Relaxed surfaces of La2Y2O (P4/mmm)

Miller indices refer to the conventional cell with roughly a = 5.3 Å, c = 4.7 Å. A slab's termination, or an adsorbate's site, needn't be the most stable one. Unless it was free, the lattice is the bulk crystal's, which may come from another functional.

A (112) slab (12 La, 6 O and 12 Y atoms), relaxed in r2SCAN+rVV10 with the first 13 atoms held:
30
Lattice="7.5799 0 0 0 8.8732 0 0 0 27.4614" pbc="T T F"
O 0 3.597 11.76
Y 0 8.034 11.76
Y 3.79 8.034 11.76
La 1.895 1.978 12.746
La 5.685 1.978 12.746
O 3.79 0.359 13.731
Y 0 4.796 13.731
Y 3.79 4.796 13.731
La 1.895 7.614 14.716
La 5.685 7.614 14.716
Y 0 1.558 15.701
Y 3.79 1.558 15.701
O 0 5.995 15.701
La 1.978 7.964 8.792
La 5.602 7.964 8.792
O 0 0.11 9.251
Y 3.79 2.231 9.736
O 3.79 6.734 9.818
Y 0 2.195 9.931
La 1.908 5.109 10.834
La 5.672 5.109 10.834
La 1.892 4.408 16.695
La 5.688 4.408 16.695
Y 0 7.128 17.582
O 3.79 2.832 17.66
Y 3.79 7.238 17.735
La 2.034 1.341 18.74
La 5.546 1.341 18.74
Y 3.79 4.136 19.462
Y 0 4.134 19.567

A (001) slab (18 La, 9 O and 18 Y atoms), relaxed in r2SCAN+rVV10 with the first 15 atoms held:
45
Lattice="5.3598 0 0 0 16.0795 0 0 0 27.1719" pbc="T T F"
Y 0 0 12.433
Y 2.68 2.68 12.433
Y 0 5.36 12.433
Y 2.68 8.04 12.433
Y 0 10.72 12.433
Y 2.68 13.4 12.433
O 0 0 14.739
La 2.68 0 14.739
La 0 2.68 14.739
O 0 5.36 14.739
La 2.68 5.36 14.739
La 0 8.04 14.739
O 0 10.72 14.739
La 2.68 10.72 14.739
La 0 13.4 14.739
Y 2.68 2.68 7.784
Y 2.681 8.037 7.786
Y 2.679 13.399 7.781
Y 0 5.36 7.958
Y 0 10.719 7.959
Y 0 16.078 7.959
O 0 0 10.123
La 0.002 2.679 10.098
O 0 5.359 10.124
La 2.68 5.361 10.087
La 0.002 8.037 10.098
O 0 10.719 10.124
La 2.68 10.724 10.092
La 0.001 13.399 10.098
La 2.679 16.074 10.088
Y 5.354 0.067 17.025
Y 2.679 2.67 17.009
Y 0.006 5.267 17.017
Y 0.069 10.816 17.11
Y 2.618 13.318 17.242
Y 2.699 8.055 17.25
O 1.281 12.057 18.575
La 2.654 0.193 19.231
La 2.696 5.15 19.236
O 5.318 0.144 19.376
O 0.02 5.154 19.379
La 5.343 2.643 19.548
La 0.049 13.798 19.604
La 0.056 7.48 19.651
La 2.627 10.722 19.742
